Relaxed structures from a DFT study of interstitial Ir at the 1/2⟨110⟩ edge dislocation in Ir (Fm-3m)

They can include metastable forms and reference structures, such as a clean host or a free molecule. Learned potentials proposed many of the starting structures, and made any amorphous part.

The defect in the dipole's cell (Ir745), relaxed in PBEsol with the first 506 atoms held:
745
Lattice="42.242 0 0 0.0701 26.5451 2.3458 0 0 9.383" pbc="T T T"
Ir 19.674 1.133 0.743
Ir 2.668 1.22 0.73
Ir 16.853 1.278 0.72
Ir 5.489 1.352 0.706
Ir 8.315 1.439 0.677
Ir 11.181 1.449 0.669
Ir 14.026 1.4 0.69
Ir 28.224 7.383 0.734
Ir 30.926 7.353 0.733
Ir 33.63 7.372 0.733
Ir 36.332 7.435 0.734
Ir 25.526 7.457 0.736
Ir 39.026 7.532 0.736
Ir 22.84 7.565 0.741
Ir 41.702 7.654 0.747
Ir 22.484 0.992 0.763
Ir 42.103 1.085 0.75
Ir 20.177 7.7 0.76
Ir 2.107 7.796 0.775
Ir 17.555 7.863 0.803
Ir 4.707 7.96 0.83
Ir 7.276 8.044 0.896
Ir 9.841 8.022 0.949
Ir 12.414 8.031 0.931
Ir 14.977 8.009 0.867
Ir 6.8 3.602 1.431
Ir 9.733 3.622 1.377
Ir 12.665 3.618 1.392
Ir 23.969 3.109 1.533
Ir 21.181 3.238 1.515
Ir 40.616 3.198 1.523
Ir 1.162 3.329 1.503
Ir 18.383 3.382 1.49
Ir 3.962 3.468 1.474
Ir 15.565 3.534 1.456
Ir 26.924 9.634 1.507
Ir 29.598 9.582 1.502
Ir 32.273 9.576 1.502
Ir 34.949 9.616 1.505
Ir 24.257 9.728 1.515
Ir 37.622 9.698 1.511
Ir 40.283 9.813 1.522
Ir 0.686 9.95 1.541
Ir 21.604 9.854 1.529
Ir 21.813 16.566 1.547
Ir 18.97 10.005 1.554
Ir 3.313 10.1 1.57
Ir 5.931 10.223 1.606
Ir 13.737 10.248 1.623
Ir 16.351 10.158 1.589
Ir 8.541 10.271 1.633
Ir 11.137 10.272 1.638
Ir 0.492 16.664 1.564
Ir 19.172 16.71 1.567
Ir 3.149 16.787 1.577
Ir 16.514 16.827 1.579
Ir 5.818 16.881 1.584
Ir 8.494 16.936 1.588
Ir 11.169 16.945 1.59
Ir 13.844 16.908 1.586
Ir 8.284 5.759 2.011
Ir 11.192 5.761 1.983
Ir 14.15 5.728 2.069
Ir 17.116 5.632 2.23
Ir 5.264 5.703 2.182
Ir 30.916 5.138 2.314
Ir 25.435 5.249 2.306
Ir 28.178 5.171 2.312
Ir 33.652 5.159 2.313
Ir 36.393 5.227 2.308
Ir 39.138 5.327 2.3
Ir 22.684 5.359 2.296
Ir 41.892 5.447 2.288
Ir 19.923 5.49 2.277
Ir 2.424 5.579 2.26
Ir 25.635 11.898 2.285
Ir 22.99 12.017 2.301
Ir 38.904 11.98 2.296
Ir 41.544 12.115 2.315
Ir 20.355 12.164 2.323
Ir 1.937 12.261 2.339
Ir 20.597 18.867 2.339
Ir 21.048 25.434 2.341
Ir 1.424 25.523 2.329
Ir 4.221 25.648 2.309
Ir 18.241 25.573 2.321
Ir 7.017 25.749 2.291
Ir 15.44 25.696 2.301
Ir 9.823 25.798 2.282
Ir 12.638 25.779 2.285
Ir 17.726 12.317 2.352
Ir 4.569 12.395 2.368
Ir 15.094 12.433 2.383
Ir 7.204 12.476 2.398
Ir 9.835 12.503 2.415
Ir 12.462 12.49 2.409
Ir 1.739 18.95 2.353
Ir 17.926 18.993 2.353
Ir 4.428 19.056 2.357
Ir 7.128 19.131 2.358
Ir 15.235 19.091 2.356
Ir 9.832 19.166 2.358
Ir 12.534 19.152 2.358
Ir 6.901 1.404 3.036
Ir 12.611 1.437 3.022
Ir 9.741 1.451 3.015
Ir 21.08 1.062 3.099
Ir 1.263 1.153 3.086
Ir 18.266 1.205 3.077
Ir 4.078 1.289 3.065
Ir 15.44 1.345 3.052
Ir 26.874 7.415 3.08
Ir 29.575 7.362 3.079
Ir 32.278 7.357 3.079
Ir 34.981 7.399 3.079
Ir 24.181 7.507 3.083
Ir 37.68 7.48 3.08
Ir 21.505 7.63 3.094
Ir 40.367 7.59 3.086
Ir 0.788 7.722 3.104
Ir 18.86 7.777 3.123
Ir 3.413 7.877 3.145
Ir 21.742 14.33 3.109
Ir 0.554 14.429 3.126
Ir 19.109 14.479 3.132
Ir 3.196 14.561 3.144
Ir 16.465 14.604 3.149
Ir 19.435 21.139 3.143
Ir 2.979 21.211 3.135
Ir 5.723 21.307 3.128
Ir 13.938 21.339 3.125
Ir 16.682 21.254 3.132
Ir 8.463 21.368 3.123
Ir 11.2 21.38 3.123
Ir 16.264 7.949 3.179
Ir 5.994 8.019 3.209
Ir 13.695 8.034 3.247
Ir 5.849 14.661 3.157
Ir 8.505 14.715 3.168
Ir 11.159 14.723 3.171
Ir 13.813 14.687 3.163
Ir 8.557 8.041 3.273
Ir 11.129 8.018 3.297
Ir 8.262 3.624 3.741
Ir 11.193 3.619 3.722
Ir 19.783 3.308 3.849
Ir 2.56 3.398 3.836
Ir 5.374 3.54 3.803
Ir 16.979 3.456 3.82
Ir 14.134 3.597 3.773
Ir 28.261 9.602 3.85
Ir 30.936 9.573 3.847
Ir 33.611 9.59 3.849
Ir 25.36 3.052 3.886
Ir 39.225 3.137 3.877
Ir 22.576 3.172 3.871
Ir 42.009 3.262 3.859
Ir 25.59 9.676 3.856
Ir 36.286 9.652 3.853
Ir 22.928 9.787 3.867
Ir 38.954 9.752 3.861
Ir 20.285 9.927 3.886
Ir 41.608 9.879 3.876
Ir 2.001 10.024 3.9
Ir 17.659 10.085 3.916
Ir 4.623 10.17 3.934
Ir 20.495 16.641 3.904
Ir 1.818 16.728 3.917
Ir 4.482 16.838 3.927
Ir 17.845 16.773 3.92
Ir 7.156 16.914 3.933
Ir 9.832 16.946 3.935
Ir 12.507 16.933 3.934
Ir 15.18 16.873 3.929
Ir 1.507 23.342 3.911
Ir 20.944 23.258 3.926
Ir 18.154 23.39 3.906
Ir 4.286 23.459 3.897
Ir 7.058 23.548 3.886
Ir 15.374 23.501 3.892
Ir 9.83 23.593 3.882
Ir 12.601 23.575 3.884
Ir 15.043 10.213 3.953
Ir 7.238 10.257 3.968
Ir 9.84 10.274 3.984
Ir 12.435 10.265 3.979
Ir 9.744 5.763 4.33
Ir 6.777 5.737 4.43
Ir 12.648 5.752 4.35
Ir 15.676 5.691 4.517
Ir 24.061 5.301 4.647
Ir 37.765 5.274 4.65
Ir 21.305 5.423 4.634
Ir 40.514 5.385 4.641
Ir 1.031 5.513 4.623
Ir 3.833 5.646 4.58
Ir 18.526 5.561 4.604
Ir 24.311 11.953 4.638
Ir 5.619 25.703 4.646
Ir 14.04 25.745 4.637
Ir 8.418 25.781 4.63
Ir 11.232 25.798 4.628
Ir 29.547 5.148 4.66
Ir 32.284 5.142 4.66
Ir 26.807 5.205 4.655
Ir 35.022 5.188 4.657
Ir 40.225 12.045 4.651
Ir 21.671 12.089 4.657
Ir 0.62 12.187 4.672
Ir 19.04 12.241 4.683
Ir 3.253 12.332 4.699
Ir 5.886 12.443 4.729
Ir 16.41 12.382 4.713
Ir 13.778 12.468 4.744
Ir 19.265 18.933 4.693
Ir 3.081 19.006 4.701
Ir 16.582 19.046 4.701
Ir 5.777 19.098 4.703
Ir 13.885 19.127 4.703
Ir 8.48 19.154 4.704
Ir 11.183 19.165 4.704
Ir 22.454 25.363 4.698
Ir 19.644 25.504 4.677
Ir 42.266 25.457 4.684
Ir 2.823 25.587 4.665
Ir 16.84 25.638 4.656
Ir 8.52 12.495 4.755
Ir 11.148 12.501 4.761
Ir 19.675 1.132 5.434
Ir 42.103 1.085 5.442
Ir 2.668 1.22 5.422
Ir 16.853 1.279 5.411
Ir 5.489 1.353 5.398
Ir 8.315 1.439 5.369
Ir 11.181 1.449 5.36
Ir 14.027 1.4 5.381
Ir 28.224 7.383 5.425
Ir 30.926 7.353 5.424
Ir 33.63 7.372 5.425
Ir 36.332 7.435 5.425
Ir 25.526 7.457 5.427
Ir 39.026 7.532 5.428
Ir 22.84 7.565 5.433
Ir 41.702 7.653 5.439
Ir 23.057 14.252 5.441
Ir 22.484 0.992 5.455
Ir 20.177 7.7 5.451
Ir 2.107 7.796 5.467
Ir 17.555 7.863 5.494
Ir 4.706 7.96 5.521
Ir 20.427 14.406 5.467
Ir 41.478 14.357 5.46
Ir 1.874 14.498 5.481
Ir 17.789 14.546 5.487
Ir 4.521 14.617 5.497
Ir 7.177 14.694 5.509
Ir 9.832 14.725 5.517
Ir 12.485 14.711 5.514
Ir 15.139 14.652 5.502
Ir 20.814 21.075 5.497
Ir 1.604 21.155 5.486
Ir 18.057 21.2 5.483
Ir 4.352 21.263 5.477
Ir 7.094 21.343 5.471
Ir 15.309 21.3 5.474
Ir 9.832 21.38 5.468
Ir 12.568 21.366 5.469
Ir 7.276 8.044 5.588
Ir 9.841 8.022 5.641
Ir 12.414 8.031 5.622
Ir 14.977 8.009 5.559
Ir 15.564 3.534 6.148
Ir 6.8 3.602 6.122
Ir 9.733 3.622 6.068
Ir 12.665 3.618 6.084
Ir 23.969 3.109 6.225
Ir 21.181 3.238 6.207
Ir 40.616 3.198 6.214
Ir 1.162 3.329 6.194
Ir 18.384 3.381 6.181
Ir 3.962 3.468 6.166
Ir 26.924 9.634 6.198
Ir 29.598 9.582 6.194
Ir 32.273 9.576 6.193
Ir 34.949 9.616 6.197
Ir 24.257 9.728 6.206
Ir 37.622 9.698 6.203
Ir 40.283 9.813 6.213
Ir 0.686 9.95 6.232
Ir 21.604 9.854 6.221
Ir 18.97 10.005 6.245
Ir 21.813 16.566 6.238
Ir 2.897 23.403 6.249
Ir 16.763 23.449 6.244
Ir 5.673 23.508 6.236
Ir 13.988 23.544 6.232
Ir 8.444 23.577 6.229
Ir 11.215 23.592 6.228
Ir 3.313 10.1 6.262
Ir 5.931 10.223 6.298
Ir 13.737 10.248 6.314
Ir 16.351 10.158 6.28
Ir 8.541 10.271 6.324
Ir 11.137 10.272 6.33
Ir 0.492 16.664 6.256
Ir 19.172 16.71 6.259
Ir 3.149 16.787 6.269
Ir 16.514 16.827 6.271
Ir 5.818 16.881 6.276
Ir 8.494 16.936 6.28
Ir 11.169 16.945 6.281
Ir 13.844 16.908 6.277
Ir 19.548 23.326 6.261
Ir 8.284 5.759 6.702
Ir 11.192 5.761 6.675
Ir 14.15 5.728 6.76
Ir 17.116 5.632 6.922
Ir 5.264 5.703 6.873
Ir 30.916 5.138 7.006
Ir 25.435 5.249 6.998
Ir 28.178 5.17 7.004
Ir 33.652 5.159 7.005
Ir 36.393 5.227 7
Ir 39.138 5.327 6.992
Ir 22.684 5.359 6.987
Ir 41.892 5.447 6.98
Ir 19.923 5.49 6.968
Ir 2.424 5.579 6.952
Ir 25.635 11.898 6.976
Ir 22.99 12.017 6.993
Ir 38.904 11.98 6.988
Ir 41.544 12.115 7.006
Ir 20.355 12.164 7.015
Ir 1.936 12.261 7.031
Ir 17.726 12.317 7.043
Ir 20.597 18.867 7.031
Ir 1.739 18.95 7.044
Ir 17.926 18.993 7.044
Ir 4.428 19.056 7.048
Ir 7.128 19.131 7.049
Ir 15.235 19.091 7.048
Ir 9.832 19.166 7.05
Ir 12.534 19.152 7.049
Ir 21.048 25.434 7.033
Ir 1.424 25.523 7.02
Ir 4.221 25.648 7.001
Ir 18.241 25.573 7.013
Ir 7.017 25.749 6.983
Ir 15.441 25.696 6.992
Ir 9.823 25.798 6.973
Ir 12.638 25.779 6.977
Ir 4.569 12.395 7.059
Ir 15.094 12.433 7.075
Ir 7.204 12.476 7.089
Ir 9.835 12.503 7.106
Ir 12.462 12.49 7.101
Ir 15.44 1.345 7.743
Ir 6.901 1.405 7.728
Ir 12.611 1.437 7.714
Ir 9.741 1.451 7.706
Ir 21.08 1.062 7.791
Ir 1.264 1.153 7.778
Ir 18.266 1.205 7.769
Ir 4.078 1.289 7.756
Ir 26.874 7.415 7.772
Ir 29.575 7.362 7.77
Ir 32.278 7.357 7.77
Ir 34.981 7.399 7.771
Ir 24.181 7.507 7.775
Ir 37.68 7.48 7.772
Ir 21.505 7.63 7.786
Ir 40.367 7.59 7.777
Ir 0.788 7.722 7.796
Ir 18.86 7.777 7.815
Ir 3.413 7.877 7.837
Ir 21.742 14.33 7.801
Ir 0.554 14.429 7.817
Ir 19.109 14.479 7.824
Ir 3.196 14.561 7.835
Ir 16.465 14.604 7.841
Ir 5.849 14.661 7.849
Ir 19.435 21.139 7.835
Ir 2.979 21.211 7.827
Ir 5.723 21.307 7.819
Ir 13.938 21.339 7.817
Ir 16.682 21.254 7.824
Ir 8.463 21.368 7.815
Ir 11.2 21.38 7.814
Ir 16.264 7.949 7.87
Ir 5.994 8.019 7.9
Ir 13.695 8.034 7.938
Ir 8.505 14.715 7.86
Ir 11.159 14.723 7.863
Ir 13.813 14.687 7.855
Ir 8.558 8.041 7.964
Ir 11.129 8.018 7.988
Ir 8.262 3.625 8.433
Ir 11.194 3.619 8.413
Ir 19.783 3.308 8.541
Ir 2.56 3.398 8.527
Ir 5.374 3.54 8.494
Ir 16.979 3.456 8.511
Ir 14.134 3.597 8.465
Ir 28.261 9.602 8.542
Ir 30.935 9.573 8.539
Ir 33.611 9.59 8.54
Ir 25.59 9.676 8.547
Ir 36.286 9.652 8.545
Ir 25.359 3.052 8.578
Ir 39.225 3.137 8.568
Ir 22.576 3.172 8.562
Ir 42.009 3.262 8.551
Ir 22.928 9.787 8.558
Ir 38.954 9.752 8.553
Ir 20.285 9.927 8.577
Ir 41.608 9.879 8.567
Ir 2.001 10.024 8.591
Ir 17.659 10.085 8.608
Ir 4.623 10.17 8.625
Ir 15.043 10.213 8.644
Ir 20.495 16.641 8.596
Ir 1.818 16.728 8.609
Ir 4.482 16.838 8.619
Ir 17.845 16.773 8.612
Ir 7.156 16.914 8.624
Ir 9.832 16.946 8.627
Ir 12.507 16.933 8.625
Ir 15.18 16.873 8.62
Ir 1.507 23.342 8.603
Ir 20.944 23.258 8.617
Ir 18.154 23.39 8.598
Ir 4.286 23.459 8.588
Ir 7.058 23.548 8.577
Ir 15.374 23.501 8.583
Ir 9.83 23.593 8.574
Ir 12.601 23.575 8.575
Ir 7.238 10.257 8.659
Ir 9.84 10.274 8.675
Ir 12.435 10.265 8.671
Ir 9.744 5.764 9.022
Ir 12.648 5.752 9.041
Ir 6.776 5.737 9.122
Ir 15.676 5.691 9.209
Ir 26.807 5.205 9.347
Ir 35.022 5.188 9.348
Ir 24.061 5.301 9.339
Ir 37.765 5.274 9.342
Ir 21.305 5.423 9.326
Ir 40.515 5.385 9.332
Ir 1.031 5.513 9.315
Ir 3.833 5.646 9.271
Ir 18.526 5.561 9.295
Ir 24.311 11.953 9.33
Ir 40.225 12.045 9.342
Ir 21.671 12.089 9.349
Ir 16.84 25.638 9.348
Ir 5.619 25.703 9.337
Ir 14.04 25.745 9.329
Ir 8.418 25.781 9.322
Ir 11.232 25.798 9.319
Ir 29.547 5.148 9.351
Ir 32.284 5.142 9.352
Ir 0.62 12.187 9.363
Ir 19.04 12.241 9.374
Ir 3.253 12.332 9.39
Ir 5.886 12.443 9.421
Ir 16.41 12.382 9.404
Ir 8.52 12.495 9.446
Ir 13.777 12.468 9.436
Ir 19.265 18.933 9.385
Ir 3.081 19.006 9.393
Ir 16.582 19.046 9.392
Ir 5.777 19.098 9.395
Ir 13.885 19.127 9.395
Ir 8.48 19.154 9.395
Ir 11.183 19.165 9.395
Ir 22.454 25.363 9.389
Ir 19.644 25.504 9.369
Ir 42.266 25.457 9.375
Ir 2.823 25.587 9.356
Ir 11.148 12.501 9.452
Ir 23.057 14.252 10.132
Ir 20.427 14.406 10.159
Ir 41.478 14.357 10.152
Ir 1.874 14.498 10.172
Ir 17.789 14.546 10.179
Ir 4.521 14.617 10.188
Ir 7.177 14.694 10.201
Ir 9.832 14.725 10.209
Ir 12.485 14.711 10.206
Ir 15.139 14.652 10.194
Ir 20.814 21.075 10.189
Ir 1.604 21.155 10.178
Ir 18.057 21.2 10.175
Ir 4.352 21.263 10.168
Ir 7.094 21.343 10.162
Ir 15.309 21.3 10.166
Ir 9.832 21.38 10.16
Ir 12.568 21.366 10.161
Ir 2.897 23.403 10.941
Ir 16.763 23.449 10.936
Ir 5.673 23.508 10.928
Ir 13.988 23.544 10.924
Ir 8.444 23.577 10.92
Ir 11.215 23.592 10.92
Ir 19.548 23.326 10.952
Ir 33.676 0.672 0.748
Ir 30.875 0.664 0.752
Ir 28.062 0.775 0.76
Ir 36.5 0.826 0.759
Ir 25.259 0.891 0.77
Ir 39.308 0.968 0.758
Ir 29.524 2.925 1.532
Ir 32.284 2.893 1.532
Ir 26.744 3.015 1.534
Ir 35.038 2.955 1.524
Ir 37.826 3.08 1.528
Ir 29.69 16.196 1.515
Ir 32.28 16.166 1.494
Ir 34.869 16.24 1.52
Ir 27.079 16.31 1.527
Ir 24.456 16.43 1.542
Ir 37.482 16.381 1.534
Ir 40.101 16.52 1.553
Ir 33.509 18.406 2.249
Ir 28.283 11.812 2.287
Ir 30.942 11.768 2.285
Ir 33.607 11.788 2.286
Ir 36.262 11.863 2.291
Ir 31.039 18.365 2.265
Ir 28.485 18.46 2.303
Ir 36.086 18.534 2.309
Ir 25.89 18.597 2.325
Ir 23.263 18.723 2.337
Ir 38.693 18.679 2.332
Ir 41.324 18.818 2.346
Ir 32.4 24.975 2.294
Ir 29.406 25.077 2.347
Ir 23.817 25.32 2.35
Ir 38.092 25.275 2.339
Ir 40.887 25.406 2.337
Ir 35.271 25.109 2.363
Ir 26.593 25.209 2.355
Ir 32.277 0.632 3.106
Ir 29.458 0.728 3.11
Ir 35.075 0.733 3.095
Ir 26.657 0.838 3.113
Ir 23.861 0.948 3.112
Ir 37.909 0.902 3.106
Ir 40.711 1.031 3.1
Ir 29.637 13.977 3.073
Ir 32.276 13.966 3.061
Ir 34.91 14.022 3.078
Ir 27.007 14.079 3.083
Ir 24.377 14.195 3.093
Ir 37.538 14.152 3.092
Ir 40.167 14.283 3.106
Ir 34.605 20.626 3.069
Ir 37.175 20.827 3.124
Ir 24.836 20.884 3.143
Ir 22.132 21.002 3.144
Ir 39.843 20.962 3.129
Ir 0.285 21.093 3.136
Ir 27.558 20.771 3.161
Ir 30.302 20.664 3.26
Ir 30.977 16.153 3.849
Ir 31.841 22.88 3.77
Ir 30.906 2.897 3.876
Ir 33.657 2.914 3.872
Ir 28.129 2.973 3.883
Ir 36.425 3.01 3.869
Ir 28.379 16.243 3.864
Ir 33.574 16.193 3.854
Ir 36.178 16.309 3.869
Ir 25.766 16.366 3.882
Ir 38.793 16.447 3.892
Ir 23.14 16.498 3.893
Ir 41.418 16.591 3.906
Ir 29.152 22.905 3.945
Ir 35.509 22.942 3.941
Ir 26.401 23.024 3.923
Ir 23.661 23.136 3.924
Ir 38.272 23.095 3.918
Ir 41.006 23.226 3.915
Ir 29.613 11.785 4.633
Ir 32.275 11.782 4.626
Ir 34.935 11.82 4.634
Ir 26.959 11.854 4.635
Ir 37.584 11.919 4.641
Ir 29.766 18.414 4.624
Ir 34.794 18.457 4.64
Ir 32.267 18.316 4.652
Ir 27.192 18.53 4.653
Ir 37.386 18.607 4.666
Ir 24.579 18.658 4.673
Ir 40.005 18.747 4.684
Ir 21.938 18.791 4.687
Ir 0.41 18.882 4.696
Ir 32.693 20.794 4.666
Ir 33.703 24.896 4.657
Ir 30.855 25.035 4.73
Ir 27.991 25.155 4.701
Ir 36.707 25.202 4.693
Ir 25.203 25.265 4.698
Ir 39.488 25.344 4.686
Ir 30.878 0.651 5.445
Ir 33.682 0.678 5.439
Ir 36.489 0.816 5.441
Ir 39.306 0.966 5.448
Ir 28.321 14.03 5.422
Ir 30.953 13.972 5.414
Ir 33.6 13.99 5.416
Ir 25.69 14.131 5.434
Ir 36.228 14.087 5.428
Ir 38.855 14.21 5.444
Ir 28.065 0.77 5.453
Ir 25.261 0.891 5.46
Ir 28.874 20.699 5.495
Ir 35.766 20.749 5.464
Ir 26.167 20.823 5.495
Ir 23.49 20.943 5.488
Ir 38.485 20.9 5.471
Ir 41.161 21.03 5.478
Ir 29.525 2.92 6.222
Ir 32.283 2.9 6.217
Ir 26.742 3.015 6.228
Ir 35.042 2.958 6.217
Ir 37.826 3.078 6.217
Ir 32.281 16.148 6.208
Ir 29.682 16.208 6.206
Ir 27.076 16.309 6.223
Ir 34.876 16.252 6.212
Ir 24.454 16.43 6.233
Ir 37.484 16.38 6.23
Ir 40.102 16.52 6.245
Ir 34.08 22.762 6.241
Ir 30.554 22.775 6.255
Ir 27.78 22.965 6.27
Ir 36.857 23.03 6.284
Ir 25.039 23.084 6.272
Ir 22.29 23.199 6.271
Ir 39.629 23.166 6.263
Ir 0.145 23.286 6.259
Ir 28.288 11.823 6.982
Ir 30.943 11.767 6.976
Ir 33.605 11.784 6.976
Ir 36.257 11.877 6.987
Ir 31.045 18.359 6.992
Ir 33.526 18.404 6.998
Ir 28.489 18.481 6.988
Ir 36.088 18.536 6.993
Ir 25.891 18.594 7.014
Ir 23.263 18.724 7.029
Ir 38.692 18.68 7.022
Ir 41.324 18.818 7.038
Ir 32.367 24.859 7.04
Ir 29.419 25.055 7.038
Ir 35.219 25.077 7.008
Ir 26.594 25.209 7.047
Ir 23.817 25.32 7.042
Ir 38.091 25.275 7.037
Ir 40.885 25.405 7.03
Ir 32.304 20.898 7.078
Ir 32.272 0.648 7.773
Ir 29.482 0.706 7.793
Ir 35.085 0.745 7.789
Ir 26.658 0.834 7.803
Ir 23.861 0.949 7.804
Ir 37.908 0.903 7.792
Ir 40.711 1.031 7.791
Ir 29.641 13.992 7.763
Ir 32.277 13.955 7.759
Ir 34.908 14.035 7.769
Ir 27.007 14.081 7.774
Ir 24.378 14.195 7.785
Ir 37.539 14.152 7.783
Ir 40.167 14.283 7.798
Ir 27.462 20.771 7.837
Ir 37.182 20.833 7.799
Ir 24.796 20.874 7.834
Ir 22.119 21.001 7.836
Ir 39.843 20.963 7.821
Ir 0.284 21.092 7.828
Ir 30.022 20.523 7.896
Ir 34.613 20.574 7.892
Ir 30.905 2.901 8.565
Ir 33.662 2.917 8.565
Ir 28.135 2.967 8.569
Ir 36.433 3.018 8.564
Ir 30.997 16.154 8.553
Ir 33.555 16.194 8.557
Ir 28.386 16.251 8.557
Ir 36.172 16.308 8.565
Ir 25.768 16.365 8.573
Ir 38.791 16.447 8.584
Ir 23.142 16.5 8.585
Ir 41.415 16.593 8.598
Ir 29.188 22.876 8.613
Ir 35.456 22.923 8.62
Ir 26.408 23.03 8.619
Ir 23.673 23.139 8.617
Ir 38.265 23.099 8.611
Ir 41.006 23.226 8.606
Ir 32.364 22.799 8.918
Ir 32.274 19.267 9.247
Ir 29.613 11.785 9.324
Ir 32.275 11.773 9.325
Ir 34.934 11.819 9.327
Ir 26.958 11.854 9.326
Ir 37.585 11.918 9.333
Ir 29.825 18.371 9.351
Ir 34.749 18.422 9.354
Ir 27.225 18.54 9.353
Ir 37.359 18.61 9.356
Ir 24.595 18.657 9.37
Ir 39.993 18.748 9.376
Ir 21.94 18.791 9.38
Ir 0.409 18.882 9.388
Ir 30.844 24.963 9.365
Ir 33.845 25.007 9.367
Ir 28.002 25.147 9.391
Ir 36.691 25.202 9.38
Ir 25.206 25.267 9.392
Ir 39.491 25.344 9.38
Ir 28.325 14.03 10.114
Ir 30.956 13.969 10.1
Ir 33.596 13.995 10.101
Ir 25.694 14.137 10.127
Ir 36.225 14.087 10.122
Ir 38.853 14.211 10.135
Ir 28.872 20.692 10.213
Ir 35.824 20.747 10.156
Ir 26.172 20.825 10.188
Ir 23.493 20.942 10.18
Ir 38.49 20.9 10.164
Ir 41.161 21.03 10.169
Ir 30.518 22.753 10.884
Ir 34.115 22.83 10.959
Ir 27.789 22.965 10.973
Ir 36.862 23.033 10.967
Ir 25.038 23.083 10.969
Ir 22.29 23.198 10.962
Ir 39.638 23.165 10.954
Ir 0.147 23.286 10.95
Ir 32.385 20.899 11.106
